Relaxed structures from a DFT study of Sn on Mo's site at the 1/2⟨111⟩ edge dislocation in Mo (Im-3m)

They can include metastable forms and reference structures, such as a clean host or a free molecule. Learned potentials proposed many of the starting structures, and made any amorphous part.

The defect in the dipole's cell (Mo608Sn), relaxed in PBEsol with the first 428 atoms held:
609
Lattice="39.4671 0 0 0.48 30.9928 -2.5555 0 0 7.6665" pbc="T T T"
Mo 0.737 15.525 -1.279
Mo 19.166 15.548 -1.276
Mo 3.352 15.666 -1.283
Mo 16.553 15.688 -1.271
Mo 5.978 15.79 -1.285
Mo 13.926 15.808 -1.269
Mo 8.623 15.868 -1.281
Mo 11.278 15.875 -1.274
Mo 3.249 20.169 -1.292
Mo 16.651 20.191 -1.264
Mo 5.921 20.255 -1.288
Mo 8.605 20.305 -1.281
Mo 11.294 20.31 -1.274
Mo 13.979 20.27 -1.267
Mo 19.516 24.539 -1.283
Mo 39.84 24.508 -1.276
Mo 3.116 24.606 -1.279
Mo 16.776 24.633 -1.279
Mo 5.853 24.684 -1.278
Mo 8.585 24.732 -1.278
Mo 11.314 24.739 -1.277
Mo 14.043 24.704 -1.277
Mo 22.545 28.731 -1.287
Mo 36.798 28.696 -1.271
Mo 39.632 28.833 -1.274
Mo 19.711 28.874 -1.284
Mo 2.982 28.958 -1.275
Mo 16.897 29.002 -1.282
Mo 5.782 29.067 -1.276
Mo 8.563 29.141 -1.276
Mo 14.105 29.103 -1.283
Mo 11.332 29.156 -1.281
Mo 7.921 9.15 -0.061
Mo 0.536 0.027 -0.001
Mo 17.433 0.123 -0.001
Mo 3.369 0.162 -0.002
Mo 6.193 0.287 -0.003
Mo 14.602 0.259 -0.001
Mo 8.998 0.365 -0.001
Mo 11.792 0.355 -0.001
Mo 26 4.092 0.002
Mo 28.751 4.053 -0.001
Mo 31.499 4.063 -0.003
Mo 34.255 4.121 -0.004
Mo 23.237 4.174 0.003
Mo 37.024 4.211 -0.005
Mo 0.342 4.321 -0.009
Mo 20.457 4.281 0.006
Mo 3.151 4.448 -0.015
Mo 17.654 4.41 0.012
Mo 6.005 4.602 -0.018
Mo 14.806 4.567 0.015
Mo 11.882 4.737 0
Mo 8.942 4.756 -0.001
Mo 26.061 8.509 -0.007
Mo 28.769 8.474 -0.003
Mo 31.477 8.481 0.001
Mo 34.185 8.527 0.005
Mo 23.36 8.578 -0.009
Mo 36.887 8.604 0.007
Mo 20.668 8.673 -0.008
Mo 39.581 8.703 0.005
Mo 2.783 8.817 0
Mo 17.996 8.785 -0.003
Mo 15.368 8.926 0.015
Mo 5.402 8.957 -0.021
Mo 10.372 9.237 0.008
Mo 20.845 13.179 -0.012
Mo 39.395 13.207 0.009
Mo 2.541 13.349 0.006
Mo 18.233 13.32 -0.008
Mo 5.145 13.5 0.004
Mo 15.631 13.474 -0.004
Mo 7.76 13.626 0.002
Mo 13.021 13.609 -0.001
Mo 10.391 13.67 0
Mo 2.426 17.883 -0.013
Mo 18.353 17.864 0.012
Mo 5.066 17.995 -0.012
Mo 15.719 17.981 0.014
Mo 7.724 18.072 -0.007
Mo 10.396 18.096 0.002
Mo 13.065 18.064 0.01
Mo 2.286 22.367 -0.008
Mo 15.813 22.448 0.007
Mo 18.508 22.36 0.006
Mo 4.986 22.452 -0.007
Mo 7.693 22.509 -0.004
Mo 10.401 22.529 0.001
Mo 13.109 22.507 0.004
Mo 21.483 26.634 -0.013
Mo 38.8 26.642 0.008
Mo 2.124 26.756 0.004
Mo 18.688 26.756 -0.007
Mo 4.898 26.854 0.002
Mo 7.657 26.924 0.001
Mo 10.407 26.95 0
Mo 13.156 26.926 -0.003
Mo 15.914 26.857 -0.004
Mo 30.145 30.628 -0.002
Mo 27.348 30.669 -0.003
Mo 32.944 30.681 0
Mo 24.531 30.783 -0.001
Mo 35.763 30.797 -0.001
Mo 21.696 30.924 -0.001
Mo 38.594 30.931 -0.001
Mo 12.836 9.119 0.058
Mo 4.847 6.682 1.25
Mo 7.726 6.818 1.226
Mo 30.587 1.847 1.276
Mo 25.041 1.926 1.281
Mo 27.819 1.855 1.279
Mo 33.362 1.905 1.274
Mo 22.242 2.038 1.281
Mo 36.157 2.006 1.274
Mo 38.969 2.127 1.272
Mo 19.421 2.17 1.283
Mo 2.33 2.26 1.269
Mo 16.58 2.319 1.285
Mo 5.179 2.408 1.269
Mo 8.033 2.543 1.271
Mo 13.721 2.477 1.281
Mo 10.875 2.571 1.279
Mo 25.12 6.316 1.276
Mo 27.85 6.268 1.276
Mo 30.578 6.262 1.276
Mo 33.309 6.298 1.277
Mo 22.385 6.396 1.278
Mo 36.044 6.367 1.277
Mo 19.643 6.496 1.283
Mo 38.785 6.46 1.275
Mo 2.066 6.567 1.267
Mo 16.886 6.612 1.296
Mo 14.068 6.742 1.31
Mo 11.056 6.852 1.3
Mo 22.534 10.842 1.262
Mo 38.594 10.906 1.29
Mo 1.764 11.03 1.288
Mo 19.887 10.957 1.265
Mo 17.268 11.093 1.27
Mo 4.369 11.178 1.281
Mo 14.681 11.264 1.281
Mo 6.945 11.353 1.271
Mo 12.107 11.42 1.286
Mo 9.524 11.462 1.274
Mo 1.608 15.573 1.275
Mo 17.425 15.642 1.284
Mo 4.225 15.71 1.271
Mo 6.857 15.822 1.271
Mo 14.804 15.772 1.287
Mo 9.509 15.879 1.276
Mo 12.163 15.86 1.284
Mo 1.477 20.097 1.264
Mo 4.138 20.201 1.263
Mo 14.872 20.248 1.29
Mo 17.538 20.157 1.291
Mo 6.814 20.276 1.27
Mo 9.502 20.311 1.276
Mo 12.19 20.302 1.284
Mo 1.288 24.542 1.279
Mo 4.029 24.635 1.277
Mo 17.689 24.604 1.276
Mo 6.765 24.704 1.276
Mo 9.495 24.739 1.278
Mo 12.223 24.732 1.278
Mo 14.953 24.684 1.278
Mo 23.495 28.68 1.269
Mo 37.745 28.743 1.284
Mo 20.653 28.828 1.27
Mo 1.106 28.876 1.282
Mo 3.917 28.997 1.28
Mo 17.833 28.961 1.272
Mo 6.712 29.097 1.28
Mo 12.255 29.145 1.275
Mo 15.033 29.074 1.272
Mo 9.486 29.154 1.278
Mo 37.95 4.246 2.55
Mo 1.275 4.361 2.545
Mo 4.096 4.495 2.539
Mo 6.971 4.659 2.537
Mo 26.964 8.493 2.55
Mo 21.564 8.639 2.547
Mo 24.26 8.552 2.547
Mo 6.254 9.014 2.521
Mo 8.748 9.203 2.507
Mo 19.102 13.271 2.546
Mo 3.303 17.923 2.542
Mo 5.95 18.025 2.544
Mo 3.185 22.398 2.547
Mo 5.887 22.475 2.549
Mo 19.617 26.718 2.547
Mo 1.48 0.072 2.554
Mo 18.378 0.075 2.554
Mo 4.312 0.206 2.554
Mo 15.544 0.216 2.554
Mo 7.13 0.321 2.553
Mo 12.727 0.331 2.556
Mo 9.93 0.373 2.554
Mo 24.16 4.143 2.558
Mo 26.917 4.074 2.557
Mo 29.666 4.051 2.554
Mo 32.417 4.078 2.552
Mo 35.176 4.148 2.552
Mo 21.386 4.243 2.561
Mo 18.592 4.365 2.566
Mo 15.761 4.51 2.57
Mo 12.871 4.684 2.567
Mo 9.923 4.78 2.555
Mo 29.671 8.472 2.554
Mo 32.38 8.492 2.558
Mo 35.087 8.55 2.561
Mo 37.787 8.635 2.562
Mo 1.008 8.739 2.56
Mo 18.882 8.746 2.551
Mo 3.665 8.86 2.552
Mo 16.235 8.876 2.562
Mo 13.665 9.045 2.599
Mo 11.18 9.222 2.593
Mo 0.801 13.253 2.564
Mo 3.409 13.399 2.561
Mo 16.498 13.422 2.551
Mo 6.015 13.547 2.559
Mo 13.892 13.569 2.553
Mo 8.635 13.652 2.557
Mo 11.269 13.661 2.556
Mo 16.6 17.945 2.569
Mo 13.952 18.041 2.567
Mo 8.614 18.086 2.55
Mo 11.287 18.092 2.56
Mo 16.712 22.421 2.562
Mo 8.596 22.52 2.553
Mo 11.304 22.526 2.557
Mo 14.012 22.491 2.56
Mo 39.732 26.682 2.562
Mo 3.05 26.791 2.558
Mo 16.837 26.826 2.55
Mo 5.819 26.882 2.557
Mo 8.574 26.938 2.556
Mo 11.323 26.948 2.554
Mo 14.074 26.907 2.552
Mo 28.282 30.645 2.554
Mo 31.076 30.636 2.555
Mo 25.472 30.74 2.554
Mo 33.881 30.716 2.556
Mo 36.706 30.841 2.555
Mo 22.642 30.876 2.555
Mo 39.539 30.976 2.555
Mo 28.742 1.844 3.833
Mo 25.969 1.896 3.836
Mo 31.511 1.86 3.83
Mo 34.292 1.935 3.829
Mo 23.177 1.997 3.836
Mo 37.092 2.045 3.829
Mo 20.364 2.124 3.837
Mo 0.443 2.17 3.827
Mo 3.277 2.308 3.824
Mo 17.53 2.267 3.84
Mo 14.674 2.425 3.839
Mo 6.132 2.458 3.825
Mo 8.98 2.568 3.826
Mo 11.822 2.555 3.837
Mo 26.031 6.296 3.831
Mo 28.759 6.262 3.831
Mo 31.488 6.269 3.831
Mo 34.22 6.318 3.832
Mo 23.297 6.366 3.832
Mo 36.957 6.397 3.832
Mo 0.233 6.494 3.828
Mo 20.558 6.461 3.835
Mo 2.987 6.605 3.816
Mo 17.809 6.572 3.845
Mo 5.788 6.724 3.801
Mo 8.73 6.847 3.791
Mo 36.823 10.834 3.845
Mo 20.767 10.916 3.819
Mo 39.476 10.945 3.845
Mo 18.138 11.045 3.824
Mo 2.636 11.076 3.842
Mo 5.231 11.236 3.833
Mo 15.54 11.203 3.832
Mo 7.805 11.399 3.826
Mo 12.967 11.376 3.841
Mo 10.387 11.468 3.835
Mo 2.48 15.62 3.828
Mo 18.296 15.595 3.837
Mo 15.679 15.732 3.841
Mo 5.101 15.752 3.825
Mo 7.739 15.848 3.828
Mo 13.045 15.837 3.841
Mo 10.394 15.881 3.835
Mo 2.362 20.134 3.819
Mo 18.423 20.121 3.846
Mo 5.028 20.23 3.821
Mo 15.762 20.221 3.846
Mo 7.709 20.293 3.827
Mo 10.398 20.313 3.834
Mo 13.085 20.288 3.841
Mo 2.202 24.575 3.833
Mo 18.602 24.572 3.83
Mo 4.942 24.661 3.832
Mo 7.675 24.72 3.832
Mo 10.405 24.741 3.833
Mo 13.133 24.72 3.833
Mo 15.864 24.66 3.832
Mo 35.848 28.646 3.84
Mo 21.598 28.781 3.825
Mo 38.689 28.789 3.839
Mo 2.045 28.918 3.836
Mo 18.771 28.919 3.827
Mo 4.851 29.034 3.835
Mo 15.964 29.04 3.828
Mo 7.638 29.122 3.835
Mo 13.179 29.128 3.829
Mo 10.409 29.159 3.832
Mo 15.018 6.695 3.86
Mo 12.106 6.833 3.881
Mo 19.324 0.027 5.11
Mo 2.425 0.117 5.11
Mo 5.254 0.248 5.109
Mo 16.488 0.17 5.109
Mo 8.065 0.348 5.109
Mo 13.663 0.298 5.111
Mo 10.86 0.369 5.109
Mo 25.081 4.116 5.113
Mo 27.834 4.061 5.111
Mo 30.582 4.054 5.108
Mo 33.335 4.097 5.107
Mo 22.313 4.207 5.115
Mo 36.099 4.179 5.106
Mo 19.526 4.322 5.119
Mo 38.878 4.283 5.103
Mo 2.211 4.403 5.099
Mo 5.047 4.546 5.093
Mo 16.71 4.458 5.126
Mo 13.843 4.626 5.127
Mo 7.948 4.712 5.099
Mo 10.895 4.772 5.108
Mo 25.16 8.528 5.103
Mo 27.866 8.482 5.106
Mo 30.574 8.474 5.11
Mo 33.283 8.508 5.114
Mo 22.462 8.607 5.102
Mo 35.988 8.576 5.117
Mo 19.774 8.708 5.104
Mo 38.685 8.668 5.117
Mo 1.898 8.776 5.114
Mo 17.114 8.829 5.112
Mo 4.54 8.907 5.101
Mo 14.512 8.981 5.139
Mo 7.095 9.082 5.061
Mo 9.574 9.234 5.087
Mo 19.972 13.224 5.099
Mo 38.521 13.163 5.121
Mo 1.672 13.3 5.119
Mo 4.277 13.45 5.115
Mo 17.365 13.37 5.104
Mo 14.762 13.523 5.107
Mo 6.886 13.59 5.114
Mo 12.146 13.64 5.111
Mo 9.513 13.667 5.112
Mo 1.55 17.84 5.099
Mo 17.478 17.906 5.124
Mo 4.184 17.96 5.098
Mo 14.837 18.013 5.123
Mo 6.836 18.051 5.101
Mo 9.504 18.094 5.109
Mo 12.177 18.081 5.118
Mo 1.388 22.334 5.103
Mo 4.085 22.426 5.103
Mo 17.611 22.392 5.118
Mo 6.79 22.494 5.105
Mo 9.499 22.527 5.11
Mo 12.207 22.519 5.113
Mo 14.913 22.471 5.117
Mo 1.196 26.72 5.116
Mo 20.548 26.677 5.101
Mo 3.974 26.824 5.113
Mo 17.761 26.792 5.105
Mo 6.739 26.905 5.112
Mo 9.491 26.947 5.111
Mo 12.239 26.94 5.108
Mo 14.993 26.884 5.107
Mo 29.214 30.631 5.111
Mo 26.411 30.701 5.109
Mo 32.009 30.654 5.112
Mo 23.587 30.829 5.11
Mo 34.821 30.755 5.111
Mo 37.65 30.886 5.111
Mo 20.75 30.972 5.11
Mo 12.011 9.179 5.168
Mo 6.746 6.771 6.35
Mo 29.665 1.842 6.388
Mo 26.895 1.872 6.391
Mo 32.435 1.88 6.385
Mo 24.11 1.959 6.391
Mo 35.223 1.969 6.385
Mo 21.304 2.08 6.392
Mo 38.03 2.085 6.383
Mo 1.385 2.214 6.382
Mo 18.477 2.218 6.394
Mo 4.227 2.357 6.38
Mo 15.628 2.372 6.396
Mo 7.084 2.505 6.384
Mo 12.77 2.521 6.391
Mo 9.927 2.575 6.386
Mo 24.209 6.34 6.387
Mo 26.94 6.28 6.386
Mo 29.668 6.26 6.387
Mo 32.398 6.281 6.387
Mo 35.132 6.341 6.387
Mo 21.472 6.427 6.389
Mo 37.871 6.428 6.387
Mo 1.149 6.53 6.381
Mo 18.727 6.533 6.397
Mo 3.913 6.644 6.367
Mo 15.956 6.653 6.412
Mo 13.098 6.794 6.433
Mo 9.837 6.851 6.375
Mo 21.649 10.878 6.373
Mo 37.71 10.868 6.401
Mo 0.888 10.987 6.401
Mo 19.011 11 6.377
Mo 3.505 11.125 6.396
Mo 16.403 11.146 6.383
Mo 6.089 11.297 6.385
Mo 13.826 11.325 6.396
Mo 8.665 11.438 6.381
Mo 11.248 11.452 6.396
Sn 29.684 19.536 -1.282
Mo 27.015 19.631 -1.3
Mo 32.353 19.61 -1.261
Mo 24.505 19.795 -1.284
Mo 34.865 19.769 -1.275
Mo 37.451 19.928 -1.288
Mo 21.917 19.954 -1.27
Mo 0.594 20.057 -1.291
Mo 19.306 20.082 -1.267
Mo 27.961 24.171 -1.343
Mo 25.055 24.307 -1.309
Mo 22.263 24.427 -1.294
Mo 37.089 24.398 -1.262
Mo 28.252 28.445 -1.284
Mo 31.097 28.435 -1.272
Mo 33.945 28.547 -1.272
Mo 25.401 28.574 -1.286
Mo 31.365 24.159 -1.217
Mo 34.29 24.282 -1.246
Mo 28.785 12.906 -0.006
Mo 31.46 12.912 0.003
Mo 26.12 12.958 -0.013
Mo 34.125 12.974 0.008
Mo 23.471 13.052 -0.015
Mo 36.769 13.079 0.011
Mo 28.785 17.281 0.025
Mo 26.167 17.424 0.004
Mo 31.437 17.359 -0.008
Mo 34.065 17.448 0.002
Mo 23.569 17.576 -0.001
Mo 36.665 17.604 -0.007
Mo 20.966 17.724 0.008
Mo 39.275 17.747 -0.009
Mo 31.316 21.782 0.046
Mo 28.875 21.853 -0.008
Mo 26.39 21.956 -0.047
Mo 33.819 22.003 0.04
Mo 23.83 22.121 -0.014
Mo 36.409 22.143 0.003
Mo 21.185 22.255 0.003
Mo 39.069 22.265 -0.005
Mo 30.154 26.224 -0.002
Mo 27.204 26.317 -0.018
Mo 33.111 26.349 0.018
Mo 24.31 26.491 -0.017
Mo 35.981 26.509 0.015
Mo 27.972 19.583 1.239
Mo 26.002 24.258 1.238
Mo 25.198 10.748 1.263
Mo 27.882 10.698 1.27
Mo 30.57 10.685 1.276
Mo 33.258 10.725 1.286
Mo 35.936 10.8 1.29
Mo 27.907 15.13 1.273
Mo 30.569 15.113 1.282
Mo 25.267 15.224 1.266
Mo 33.21 15.186 1.282
Mo 35.849 15.289 1.285
Mo 22.645 15.354 1.27
Mo 38.464 15.429 1.28
Mo 20.035 15.498 1.277
Mo 30.576 19.537 1.333
Mo 25.385 19.734 1.275
Mo 33.136 19.653 1.301
Mo 35.705 19.826 1.272
Mo 22.8 19.904 1.28
Mo 20.179 20.042 1.29
Mo 38.311 19.972 1.268
Mo 29.002 24.174 1.274
Mo 32.355 24.177 1.327
Mo 35.233 24.326 1.307
Mo 23.185 24.388 1.255
Mo 38.009 24.436 1.287
Mo 20.428 24.504 1.27
Mo 29.198 28.432 1.274
Mo 26.353 28.524 1.271
Mo 32.043 28.461 1.282
Mo 34.898 28.596 1.285
Mo 27.003 12.926 2.546
Mo 24.352 13.017 2.541
Mo 21.717 13.133 2.542
Mo 37.533 17.653 2.548
Mo 0.677 17.795 2.545
Mo 29.694 21.785 2.545
Mo 27.228 21.887 2.494
Mo 24.696 22.074 2.535
Mo 0.492 22.3 2.548
Mo 31.142 26.257 2.547
Mo 25.268 26.433 2.538
Mo 22.419 26.59 2.54
Mo 29.676 12.904 2.553
Mo 32.352 12.921 2.558
Mo 35.007 13.006 2.565
Mo 37.647 13.119 2.567
Mo 29.681 17.316 2.553
Mo 27.043 17.383 2.552
Mo 32.321 17.37 2.554
Mo 24.437 17.522 2.557
Mo 34.929 17.502 2.55
Mo 21.836 17.677 2.561
Mo 19.226 17.818 2.566
Mo 32.15 21.862 2.614
Mo 34.673 22.049 2.576
Mo 22.072 22.214 2.554
Mo 37.292 22.187 2.555
Mo 19.403 22.327 2.561
Mo 28.189 26.273 2.561
Mo 34.073 26.403 2.573
Mo 36.927 26.557 2.57
Mo 26.093 10.729 3.82
Mo 28.779 10.686 3.829
Mo 31.468 10.695 3.835
Mo 34.155 10.743 3.843
Mo 23.42 10.807 3.818
Mo 28.788 15.116 3.823
Mo 31.452 15.124 3.832
Mo 26.15 15.198 3.824
Mo 34.095 15.21 3.84
Mo 23.516 15.306 3.822
Mo 36.721 15.336 3.838
Mo 20.905 15.45 3.829
Mo 39.335 15.476 3.833
Mo 28.792 19.548 3.771
Mo 26.233 19.675 3.805
Mo 33.985 19.708 3.832
Mo 23.664 19.853 3.835
Mo 36.569 19.878 3.828
Mo 21.057 19.998 3.84
Mo 39.189 20.016 3.818
Mo 26.979 24.198 3.787
Mo 30.282 24.174 3.829
Mo 24.114 24.351 3.803
Mo 21.345 24.466 3.823
Mo 38.927 24.473 3.839
Mo 30.15 28.429 3.836
Mo 27.304 28.479 3.828
Mo 32.993 28.5 3.838
Mo 24.446 28.627 3.824
Mo 31.397 19.57 3.865
Mo 33.336 24.233 3.875
Mo 36.165 24.361 3.855
Mo 27.893 12.916 5.102
Mo 30.569 12.904 5.111
Mo 25.232 12.983 5.098
Mo 33.236 12.95 5.118
Mo 35.89 13.04 5.121
Mo 22.593 13.093 5.096
Mo 30.577 17.277 5.08
Mo 27.926 17.37 5.113
Mo 33.198 17.407 5.102
Mo 25.301 17.468 5.105
Mo 22.704 17.627 5.115
Mo 35.798 17.554 5.108
Mo 38.403 17.7 5.101
Mo 20.095 17.771 5.118
Mo 28.061 21.803 5.053
Mo 30.506 21.846 5.105
Mo 25.553 22.03 5.071
Mo 35.537 22.094 5.124
Mo 22.955 22.169 5.106
Mo 38.178 22.228 5.106
Mo 20.294 22.292 5.114
Mo 29.182 26.231 5.114
Mo 32.132 26.294 5.126
Mo 26.228 26.375 5.092
Mo 23.363 26.542 5.094
Mo 35.032 26.46 5.127
Mo 37.865 26.601 5.122
Mo 32.988 21.926 5.16
Mo 26.986 10.71 6.379
Mo 29.674 10.687 6.386
Mo 32.364 10.707 6.393
Mo 24.31 10.779 6.372
Mo 35.044 10.773 6.401
Mo 29.679 15.103 6.385
Mo 32.338 15.145 6.396
Mo 27.022 15.155 6.375
Mo 34.972 15.249 6.397
Mo 24.391 15.264 6.376
Mo 21.774 15.402 6.383
Mo 37.593 15.382 6.392
